Relaxed structures from a DFT study of Br on S's site in free-standing monolayer 2H-WS2

They can include metastable forms and reference structures, such as a clean host or a free molecule. Learned potentials proposed many of the starting structures, and made any amorphous part.

A slab (BrS161W81, net moment 1 μB), relaxed in r2SCAN+rVV10:
243
Lattice="28.5298 0 0 -14.2649 24.7075 0 0 0 19" pbc="T T F"
S 3.194 1.817 7.681
S 6.349 1.825 7.687
S 9.514 1.827 7.685
S 12.683 1.829 7.685
S 15.853 1.829 7.691
S 19.024 1.83 7.703
S 22.196 1.829 7.726
S 1.585 4.602 7.681
S 4.76 4.578 7.685
S 7.93 4.575 7.68
S 11.099 4.575 7.681
S 14.269 4.575 7.686
S 17.439 4.575 7.695
S 20.61 4.574 7.711
S 23.78 4.57 7.736
S -3.169 7.307 7.725
S -0.008 7.305 7.718
S 3.17 7.331 7.687
S 6.342 7.326 7.68
S 9.513 7.323 7.68
S 12.684 7.322 7.683
S 15.854 7.321 7.689
S 19.024 7.32 7.699
S 22.193 7.316 7.713
S -4.754 10.06 7.709
S -1.587 10.058 7.706
S 1.581 10.064 7.695
S 4.754 10.071 7.685
S 7.926 10.07 7.681
S 11.098 10.069 7.683
S 14.268 10.068 7.687
S 17.438 10.067 7.694
S 20.607 10.064 7.701
S -6.34 12.809 7.7
S -3.171 12.807 7.7
S -0.003 12.808 7.695
S 3.168 12.812 7.688
S 6.34 12.815 7.685
S 9.512 12.815 7.686
S 12.682 12.815 7.689
S 15.852 12.814 7.694
S 19.021 12.812 7.697
S -7.926 15.558 7.7
S -4.757 15.556 7.697
S -1.587 15.555 7.693
S 1.584 15.556 7.69
S 4.755 15.559 7.689
S 7.926 15.56 7.691
S 11.097 15.56 7.695
S 14.266 15.56 7.7
S 17.434 15.56 7.701
S -9.514 18.306 7.705
S -6.344 18.303 7.7
S -3.173 18.301 7.693
S -0.001 18.301 7.69
S 3.171 18.303 7.691
S 6.342 18.305 7.696
S 9.512 18.306 7.703
S 12.682 18.307 7.712
S 15.847 18.307 7.713
S -7.933 21.05 7.706
S -4.759 21.046 7.695
S -1.586 21.046 7.69
S 1.586 21.047 7.691
S 4.759 21.049 7.698
S -11.107 21.056 7.725
S 7.931 21.053 7.711
S 11.098 21.053 7.726
S 14.262 21.055 7.736
S -9.527 23.793 7.718
S -6.344 23.79 7.695
S -3.17 23.79 7.688
S 0.002 23.791 7.689
S 3.174 23.793 7.696
S 6.348 23.795 7.711
S 9.526 23.802 7.74
S -0.015 1.822 7.84
S 25.379 1.839 7.774
S -1.595 4.539 7.764
S -12.717 23.803 7.765
S 12.698 23.805 7.774
W 12.68 0 9.249
W 4.771 2.745 9.249
W 7.932 2.747 9.247
W 11.098 2.746 9.246
W 14.265 2.745 9.249
W 1.655 2.784 9.211
W 3.178 5.504 9.249
W 6.348 5.495 9.243
W 9.514 5.492 9.242
W 12.682 5.491 9.245
W 4.759 8.241 9.247
W 7.928 8.239 9.242
W 11.097 8.237 9.243
W 14.266 8.236 9.248
W 6.342 10.984 9.246
W 9.511 10.982 9.245
W 12.681 10.981 9.248
W 4.755 13.727 9.249
W 7.925 13.727 9.249
W 3.164 0.011 9.29
W 6.343 0.003 9.26
W 9.512 0 9.251
W 15.849 -0.001 9.254
W 19.017 -0.001 9.265
W 22.186 -0.001 9.288
W 25.359 -0.001 9.329
W 17.432 2.745 9.259
W 20.599 2.745 9.275
W 23.76 2.746 9.306
W 0.006 5.479 9.29
W 15.849 5.491 9.252
W 19.017 5.491 9.264
W 22.185 5.492 9.283
W 25.354 5.492 9.306
W -4.757 8.236 9.277
W -1.584 8.236 9.279
W 1.589 8.237 9.261
W 17.434 8.236 9.256
W 20.603 8.237 9.267
W -6.34 10.981 9.265
W -3.169 10.98 9.268
W 0.001 10.981 9.261
W 3.171 10.983 9.251
W 15.85 10.981 9.254
W 19.02 10.981 9.26
W -7.925 13.726 9.261
W -4.755 13.726 9.261
W -1.585 13.726 9.258
W 1.585 13.727 9.253
W 11.095 13.726 9.252
W 14.265 13.726 9.256
W 17.435 13.726 9.26
W -9.51 16.471 9.265
W -6.34 16.472 9.261
W -3.17 16.472 9.257
W 0 16.471 9.253
W 3.169 16.472 9.252
W 6.339 16.471 9.254
W 9.509 16.47 9.259
W 12.679 16.469 9.264
W 15.85 16.47 9.267
W -11.096 19.216 9.277
W -7.925 19.218 9.266
W -4.755 19.217 9.258
W -1.585 19.217 9.253
W 1.584 19.217 9.253
W 4.754 19.216 9.257
W 7.923 19.215 9.266
W 11.092 19.212 9.276
W 14.264 19.213 9.283
W 12.673 21.95 9.307
W -9.51 21.963 9.279
W -6.34 21.963 9.261
W -3.17 21.962 9.253
W 0 21.962 9.252
W 3.169 21.962 9.257
W 6.338 21.961 9.269
W 9.507 21.959 9.288
W 15.848 21.957 9.306
W 26.918 2.747 9.375
W 14.253 24.685 9.376
S 6.351 1.837 10.817
S 9.515 1.833 10.81
S 12.68 1.831 10.811
S 15.844 1.83 10.816
S 19.007 1.829 10.829
S 3.181 1.855 10.825
S 1.612 4.572 10.825
S 4.768 4.583 10.805
S 7.931 4.58 10.806
S 11.097 4.577 10.807
S 14.262 4.576 10.811
S 17.427 4.576 10.821
S 20.592 4.578 10.837
S -3.173 7.337 10.849
S 0.012 7.325 10.835
S 3.181 7.327 10.817
S 6.347 7.324 10.806
S 9.512 7.322 10.805
S 12.679 7.321 10.808
S 15.846 7.321 10.815
S 19.013 7.323 10.825
S 22.182 7.328 10.838
S -4.756 10.072 10.834
S -1.581 10.073 10.832
S 1.591 10.069 10.82
S 4.76 10.069 10.81
S 7.927 10.067 10.807
S 11.095 10.065 10.808
S 14.263 10.065 10.812
S 17.432 10.066 10.819
S 20.602 10.069 10.826
S -6.34 12.813 10.825
S -3.169 12.815 10.824
S 0.003 12.814 10.82
S 3.172 12.812 10.814
S 6.34 12.811 10.811
S 9.509 12.809 10.811
S 12.678 12.808 10.815
S 15.849 12.809 10.819
S 19.019 12.811 10.822
S 11.092 15.55 10.821
S -7.923 15.556 10.825
S -4.753 15.558 10.822
S -1.584 15.558 10.818
S 1.585 15.557 10.815
S 4.754 15.555 10.814
S 7.922 15.552 10.816
S 14.264 15.55 10.825
S 17.436 15.552 10.826
S -9.506 18.297 10.83
S -6.337 18.302 10.824
S -3.168 18.302 10.818
S 0 18.302 10.816
S 3.167 18.3 10.816
S 6.335 18.297 10.821
S 9.502 18.291 10.829
S 12.675 18.289 10.837
S 15.852 18.292 10.838
S -11.083 21.037 10.849
S -7.917 21.047 10.832
S -4.751 21.048 10.82
S -1.585 21.047 10.815
S 1.582 21.046 10.816
S 4.748 21.043 10.823
S 7.914 21.038 10.836
S -9.5 23.8 10.835
S -6.334 23.796 10.82
S -3.168 23.794 10.814
S -0.002 23.792 10.814
S 3.163 23.79 10.821
S 6.327 23.787 10.836
S 22.164 1.828 10.853
S 25.302 1.828 10.895
S -1.59 4.614 10.883
S 23.757 4.585 10.863
S 11.079 21.026 10.853
S 14.264 21.027 10.863
S 12.649 23.744 10.896
S -12.649 23.769 10.883
S 9.49 23.781 10.864
Br -0.135 1.753 11.32

A slab (BrS71W36, charge -1), relaxed in rev-vdW-DF2:
108
Lattice="19.0394 0 0 -9.5197 16.4886 0 0 0 19" pbc="T T F"
S -0.028 1.818 7.527
S 3.186 1.828 7.488
S 6.355 1.829 7.519
S 9.528 1.831 7.538
S 1.588 4.593 7.49
S 4.768 4.585 7.515
S 7.942 4.581 7.531
S -0.009 7.313 7.54
S 3.174 7.337 7.521
S 6.351 7.335 7.531
S 9.526 7.332 7.545
S -1.59 10.07 7.547
S 1.585 10.077 7.536
S 4.762 10.083 7.539
S 7.937 10.084 7.55
S -3.18 12.823 7.545
S 0.001 12.824 7.54
S 3.181 12.833 7.548
S -4.776 15.572 7.537
S -1.585 15.57 7.535
S 1.598 15.575 7.548
S 12.707 1.829 7.556
S 15.932 1.858 7.646
S -1.591 4.502 7.609
S 11.115 4.58 7.55
S 14.287 4.577 7.568
S -3.168 7.306 7.564
S 12.698 7.327 7.556
S -4.763 10.075 7.553
S 11.107 10.081 7.555
S -6.364 12.84 7.562
S 6.351 12.838 7.555
S 9.52 12.832 7.566
S -8.004 15.608 7.606
S 4.789 15.59 7.574
S 7.989 15.617 7.646
W 1.575 2.738 9
W 3.166 0.024 9.109
W 6.343 0.003 9.103
W 9.519 0 9.113
W 12.697 0 9.135
W 4.761 2.748 9.081
W 7.931 2.746 9.104
W 11.106 2.743 9.123
W 14.262 2.759 9.149
W 0.016 5.478 9.113
W 3.174 5.497 9.082
W 6.348 5.497 9.097
W 9.52 5.496 9.116
W 12.695 5.496 9.133
W -4.755 8.243 9.131
W -1.581 8.238 9.125
W 1.587 8.239 9.105
W 4.757 8.243 9.105
W 7.933 8.245 9.116
W 11.108 8.245 9.126
W -6.346 10.998 9.13
W -3.173 10.993 9.122
W 0 10.991 9.114
W 3.172 10.991 9.114
W 6.342 10.995 9.123
W 9.52 10.994 9.132
W -4.763 13.749 9.122
W -1.588 13.741 9.113
W 1.586 13.74 9.118
W 4.762 13.744 9.135
W 7.934 13.719 9.148
W 15.87 0.002 9.186
W 0.015 0.126 9.241
W -1.473 2.697 9.244
W 15.858 5.485 9.155
W 11.092 13.739 9.152
S 3.127 1.863 10.65
S 6.332 1.836 10.674
S 9.509 1.831 10.688
S 12.676 1.828 10.715
S 15.832 1.843 10.742
S 1.592 4.522 10.65
S -1.561 4.598 10.735
S 4.755 4.576 10.659
S 7.925 4.578 10.68
S 11.098 4.579 10.698
S 14.268 4.584 10.726
S -3.165 7.332 10.709
S 0.014 7.313 10.687
S 3.17 7.313 10.676
S 6.341 7.322 10.681
S 9.515 7.326 10.693
S 12.692 7.331 10.705
S -4.757 10.079 10.701
S -1.582 10.076 10.694
S 1.587 10.068 10.684
S 4.754 10.068 10.688
S 7.928 10.07 10.697
S 11.108 10.075 10.704
S -6.34 12.831 10.707
S -3.172 12.83 10.693
S -0.003 12.823 10.69
S 3.167 12.818 10.695
S 6.335 12.812 10.715
S 9.518 12.814 10.724
S 7.928 15.539 10.74
S -7.904 15.587 10.733
S -4.766 15.592 10.683
S -1.594 15.577 10.683
S 1.578 15.57 10.695
S 4.745 15.564 10.729
Br -0.264 1.683 11.512

A slab (BrS161W81, charge -1), relaxed in r2SCAN+rVV10:
243
Lattice="28.5298 0 0 -14.2649 24.7075 0 0 0 19" pbc="T T F"
S 3.183 1.824 7.502
S 6.345 1.826 7.531
S 9.512 1.828 7.542
S 12.683 1.829 7.548
S 1.586 4.59 7.503
S 4.761 4.579 7.526
S 7.93 4.575 7.535
S 11.099 4.575 7.544
S 3.169 7.327 7.531
S 6.342 7.326 7.535
S 9.513 7.323 7.542
S 1.58 10.064 7.547
S 4.754 10.069 7.542
S 7.927 10.07 7.544
S 3.168 12.812 7.548
S 6.34 12.815 7.549
S -6.344 23.789 7.547
S -3.17 23.79 7.548
S -0.032 1.812 7.556
S 15.855 1.829 7.557
S 19.028 1.829 7.57
S 22.203 1.825 7.587
S -1.59 4.497 7.631
S 14.27 4.575 7.553
S 17.442 4.574 7.564
S 20.614 4.572 7.58
S 23.783 4.568 7.596
S -3.163 7.292 7.586
S -0.009 7.303 7.557
S 12.685 7.322 7.551
S 15.856 7.321 7.56
S 19.027 7.318 7.57
S 22.197 7.313 7.58
S -4.751 10.054 7.571
S -1.587 10.055 7.564
S 11.098 10.07 7.551
S 14.269 10.069 7.558
S 17.44 10.067 7.565
S 20.609 10.063 7.57
S -6.339 12.808 7.567
S -3.171 12.806 7.562
S -0.003 12.808 7.554
S 9.512 12.816 7.554
S 12.683 12.816 7.56
S 15.853 12.815 7.565
S 19.022 12.812 7.567
S -7.927 15.559 7.567
S -4.757 15.555 7.562
S -1.587 15.555 7.557
S 1.583 15.557 7.553
S 4.755 15.559 7.553
S 7.927 15.561 7.558
S 11.097 15.563 7.565
S 14.266 15.564 7.57
S 17.434 15.562 7.57
S -9.518 18.311 7.571
S -6.346 18.303 7.562
S -3.173 18.301 7.557
S -0.001 18.301 7.554
S 3.171 18.303 7.556
S 6.343 18.307 7.562
S 9.513 18.309 7.57
S 12.681 18.311 7.58
S 15.847 18.312 7.58
S -4.759 21.046 7.554
S -1.585 21.046 7.552
S 1.587 21.047 7.556
S 4.76 21.05 7.564
S -11.117 21.067 7.586
S -7.936 21.051 7.563
S 7.934 21.056 7.579
S 11.097 21.061 7.587
S 14.262 21.058 7.596
S -12.751 23.828 7.631
S -9.53 23.793 7.557
S 0.003 23.791 7.553
S 3.176 23.792 7.562
S 6.352 23.795 7.579
S 9.538 23.808 7.606
S 25.422 1.852 7.674
S 12.731 23.835 7.675
W 1.578 2.74 8.996
W 3.163 0.028 9.118
W 6.336 0.004 9.105
W 9.508 0 9.107
W 12.679 -0.001 9.111
W 15.849 -0.002 9.119
W 19.02 -0.001 9.131
W 4.756 2.747 9.082
W 7.923 2.745 9.099
W 11.094 2.744 9.107
W 14.265 2.744 9.115
W 17.435 2.743 9.126
W 20.606 2.74 9.142
W 0.021 5.471 9.118
W 3.172 5.491 9.082
W 6.343 5.492 9.092
W 9.511 5.49 9.102
W 12.681 5.49 9.111
W 15.851 5.489 9.121
W 19.021 5.489 9.133
W 22.193 5.488 9.149
W -4.747 8.229 9.14
W -1.578 8.227 9.131
W 1.587 8.23 9.105
W 4.753 8.234 9.099
W 7.925 8.237 9.102
W 11.095 8.236 9.109
W 14.266 8.236 9.118
W 17.437 8.235 9.126
W 20.608 8.235 9.135
W -6.336 10.979 9.131
W -3.166 10.977 9.128
W 0.002 10.978 9.116
W 3.169 10.979 9.107
W 6.339 10.981 9.107
W 9.51 10.982 9.111
W 12.681 10.982 9.118
W 15.852 10.982 9.124
W 19.023 10.982 9.129
W -7.923 13.727 9.129
W -4.753 13.726 9.125
W -1.584 13.725 9.12
W 1.584 13.725 9.113
W 4.754 13.726 9.112
W 7.924 13.727 9.115
W 11.094 13.728 9.121
W 14.266 13.729 9.127
W 17.437 13.729 9.129
W -9.51 16.477 9.131
W -6.34 16.474 9.125
W -3.17 16.471 9.12
W -0.001 16.471 9.116
W 3.169 16.471 9.116
W 6.338 16.472 9.119
W 9.508 16.473 9.126
W 12.679 16.474 9.133
W 15.85 16.475 9.135
W -11.097 19.227 9.14
W -7.927 19.222 9.127
W -4.756 19.218 9.12
W -1.586 19.217 9.116
W 1.584 19.216 9.117
W 4.753 19.217 9.122
W 7.923 19.217 9.132
W 11.09 19.221 9.142
W 14.264 19.221 9.149
W -9.514 21.973 9.131
W -6.342 21.965 9.116
W -3.171 21.962 9.113
W -0.001 21.961 9.115
W 3.169 21.961 9.122
W 6.339 21.961 9.135
W 22.194 -0.001 9.154
W 25.361 0.001 9.204
W 23.756 2.755 9.167
W 25.353 5.476 9.168
W 12.679 21.941 9.168
W 9.511 21.966 9.155
W 15.834 21.964 9.168
W 0.012 0.122 9.258
W -1.475 2.694 9.258
S 3.124 1.867 10.641
S 1.594 4.516 10.641
S 4.754 4.575 10.645
S 6.329 1.838 10.661
S 9.504 1.832 10.666
S 12.675 1.83 10.673
S 15.844 1.828 10.682
S 19.012 1.827 10.695
S 22.173 1.826 10.722
S 25.326 1.841 10.745
S -1.555 4.595 10.733
S 7.921 4.576 10.66
S 11.091 4.575 10.668
S 14.261 4.574 10.677
S 17.43 4.573 10.688
S 20.598 4.574 10.702
S 23.766 4.579 10.728
S -3.158 7.323 10.706
S 0.019 7.305 10.678
S 3.171 7.307 10.662
S 6.338 7.317 10.66
S 9.507 7.319 10.666
S 12.677 7.319 10.674
S 15.847 7.32 10.683
S 19.018 7.321 10.693
S 22.191 7.324 10.703
S -4.749 10.066 10.694
S -1.575 10.063 10.687
S 1.59 10.058 10.671
S 4.754 10.06 10.666
S 7.922 10.063 10.669
S 11.092 10.064 10.674
S 14.263 10.065 10.682
S 17.435 10.066 10.688
S 20.607 10.068 10.693
S -6.337 12.812 10.69
S -3.166 12.811 10.686
S 0.004 12.808 10.678
S 3.17 12.807 10.673
S 6.337 12.807 10.673
S 9.507 12.808 10.678
S 12.678 12.809 10.684
S 15.85 12.811 10.688
S 19.022 12.812 10.691
S -7.923 15.559 10.69
S -4.753 15.558 10.686
S -1.583 15.556 10.681
S 1.584 15.554 10.677
S 4.752 15.553 10.678
S 7.92 15.553 10.682
S 11.091 15.553 10.689
S 14.264 15.555 10.694
S 17.437 15.558 10.694
S -9.507 18.307 10.694
S -6.338 18.306 10.686
S -3.17 18.304 10.681
S -0.002 18.301 10.679
S 3.166 18.299 10.68
S 6.334 18.298 10.686
S 9.503 18.296 10.696
S 12.675 18.297 10.703
S 15.854 18.301 10.703
S -1.587 21.048 10.677
S 1.581 21.045 10.68
S 4.748 21.043 10.689
S 7.916 21.041 10.701
S 11.082 21.035 10.722
S 14.264 21.038 10.728
S -11.087 21.057 10.707
S -7.922 21.057 10.686
S -4.755 21.052 10.678
S -12.647 23.81 10.733
S -9.513 23.817 10.678
S -6.344 23.801 10.671
S -3.174 23.795 10.672
S -0.005 23.792 10.677
S 3.164 23.79 10.686
S 6.33 23.788 10.701
S 9.495 23.784 10.736
S 12.673 23.759 10.745
Br -0.267 1.678 11.498
